Relaxed surfaces of YAl3Te6 (P2/m)

Miller indices refer to the conventional cell with roughly a = 7.4 Å, b = 12.7 Å, c = 7.0 Å, beta = 90.5°. A slab's termination, or an adsorbate's site, needn't be the most stable one. Unless it was free, the lattice is the bulk crystal's, which may come from another functional.

A (100) slab (24 Al, 48 Te and 8 Y atoms), relaxed in r2SCAN+rVV10 with the first 38 atoms held:
80
Lattice="12.4276 0 0 0 14.1055 0 0 0 30.4205" pbc="T T F"
Te 2.216 1.431 12.582
Te 6.214 1.369 12.578
Te 10.212 1.431 12.582
Te 6.214 8.422 12.578
Te 2.216 8.484 12.582
Te 10.212 8.484 12.582
Al 6.214 5.84 12.795
Al 2.062 5.868 12.763
Al 10.366 5.868 12.763
Al 2.062 12.921 12.763
Al 6.214 12.893 12.795
Al 10.366 12.921 12.763
Te 0 4.86 14.068
Te 4.123 4.956 14.132
Te 8.304 4.956 14.132
Te 0 11.913 14.068
Te 4.123 12.008 14.132
Te 8.304 12.008 14.132
Y 6.214 3.096 15.21
Y 6.214 10.149 15.21
Te 4.123 1.237 16.288
Te 8.304 1.237 16.288
Te 4.123 8.289 16.288
Te 8.304 8.289 16.288
Te 0 1.332 16.352
Te 0 8.385 16.352
Al 6.214 0.352 17.626
Al 6.214 7.405 17.626
Al 2.062 0.324 17.657
Al 10.366 0.324 17.657
Al 2.062 7.377 17.657
Al 10.366 7.377 17.657
Te 2.216 4.761 17.838
Te 6.214 4.823 17.842
Te 10.212 4.761 17.838
Te 2.216 11.814 17.838
Te 10.212 11.814 17.838
Te 6.214 11.876 17.842
Te 4.073 1.603 8.544
Te 8.355 1.603 8.544
Te 4.186 8.182 8.557
Te 8.241 8.182 8.557
Te 0 1.509 8.829
Te 0 8.592 8.807
Al 6.214 6.728 9.385
Al 6.214 1.184 9.931
Al 2.209 0.64 10.027
Al 10.218 0.64 10.027
Al 2.05 7.556 10.122
Al 10.378 7.556 10.122
Y 6.214 9.833 10.077
Te 6.214 12.624 10.182
Te 2.234 4.972 10.308
Te 10.193 4.972 10.308
Te 2.227 12.063 10.297
Te 10.201 12.063 10.297
Te 6.214 4.552 10.518
Y 0 3.143 11.415
Y 0 10.304 11.414
Y 0 2.942 19.007
Y 0 10.102 19.006
Te 6.214 8.694 19.902
Te 2.227 1.182 20.124
Te 10.201 1.182 20.124
Te 2.234 8.274 20.112
Te 10.193 8.274 20.112
Te 6.214 0.621 20.238
Y 6.214 3.412 20.344
Al 2.05 5.689 20.298
Al 10.378 5.689 20.298
Al 2.209 12.606 20.394
Al 10.218 12.606 20.394
Al 6.214 12.061 20.489
Al 6.214 6.517 21.035
Te 0 4.653 21.613
Te 0 11.736 21.591
Te 4.186 5.063 21.864
Te 8.241 5.063 21.864
Te 4.073 11.643 21.876
Te 8.355 11.643 21.876

A (100) slab (12 Al, 24 Te and 4 Y atoms), relaxed in r2SCAN+rVV10 with the first 13 atoms held:
40
Lattice="7.0527 0 0 0 12.4276 0 0 0 29.3423" pbc="T T F"
Te 5.621 2.216 12.582
Te 5.683 6.214 12.578
Te 5.621 10.212 12.582
Al 1.184 2.062 12.763
Al 1.213 6.214 12.795
Al 1.184 10.366 12.763
Te 2.192 0 14.068
Te 2.097 4.123 14.132
Te 2.097 8.304 14.132
Y 3.957 6.214 15.21
Te 5.816 4.123 16.288
Te 5.816 8.304 16.288
Te 5.721 0 16.352
Y 3.929 6.214 8.324
Te 5.865 4.021 8.35
Te 5.865 8.407 8.35
Te 5.449 0 8.787
Al 6.449 2.063 10.085
Al 6.267 6.214 10.052
Al 6.449 10.365 10.085
Te 2.015 2.194 10.266
Te 1.826 6.214 10.275
Te 2.015 10.233 10.266
Y 3.825 0 11.448
Al 6.787 6.214 17.623
Al 6.706 2.048 17.679
Al 6.706 10.38 17.679
Te 2.245 2.249 17.838
Te 2.326 6.214 17.803
Te 2.245 10.179 17.838
Y 3.985 0 19.019
Te 5.811 2.283 20.111
Te 6.044 6.214 20.096
Te 5.811 10.144 20.111
Al 1.423 2.209 20.395
Al 1.598 6.214 20.435
Al 1.423 10.219 20.395
Te 2.326 0 21.574
Te 2.377 4.143 21.785
Te 2.377 8.285 21.785

A (110) slab (12 Al, 24 Te and 4 Y atoms), relaxed in r2SCAN+rVV10 with the first 20 atoms held:
40
Lattice="7.0527 0 0 0.2868 14.5466 0 0 0 28.4642" pbc="T T F"
Te 5.816 9.977 11.911
Te 5.621 2.635 12.04
Al 6.7 12.458 11.967
Al 1.184 2.861 12.114
Te 2.192 5.3 12.158
Te 2.23 12.57 12.152
Te 5.721 6.487 14.109
Te 5.97 13.764 14.114
Al 6.729 8.927 14.153
Te 2.292 9.153 14.227
Al 1.499 13.876 14.299
Te 2.097 1.811 14.355
Te 5.816 2.932 16.197
Te 5.908 10.35 16.195
Al 6.729 5.404 16.296
Y 3.957 0.585 16.363
Y 4.1 7.858 16.363
Al 1.471 10.313 16.43
Te 2.292 5.367 16.53
Te 2.384 12.785 16.528
Te 5.485 2.47 7.666
Te 2.186 5.334 7.739
Al 6.905 4.504 8.304
Te 1.991 9.063 9.421
Te 5.957 13.299 9.544
Te 5.75 6.398 9.561
Al 6.344 1.287 9.899
Te 1.94 1.494 9.976
Y 3.827 3.93 9.96
Al 1.368 6.647 9.987
Y 3.802 11.12 10.267
Te 5.978 13.808 18.248
Al 6.654 1.626 18.45
Te 5.892 6.59 18.462
Al 1.478 6.793 18.649
Te 2.474 9.258 18.583
Te 2.239 1.628 18.724
Al 1.33 3.639 20.057
Te 6 3.017 20.539
Te 2.428 5.797 20.816
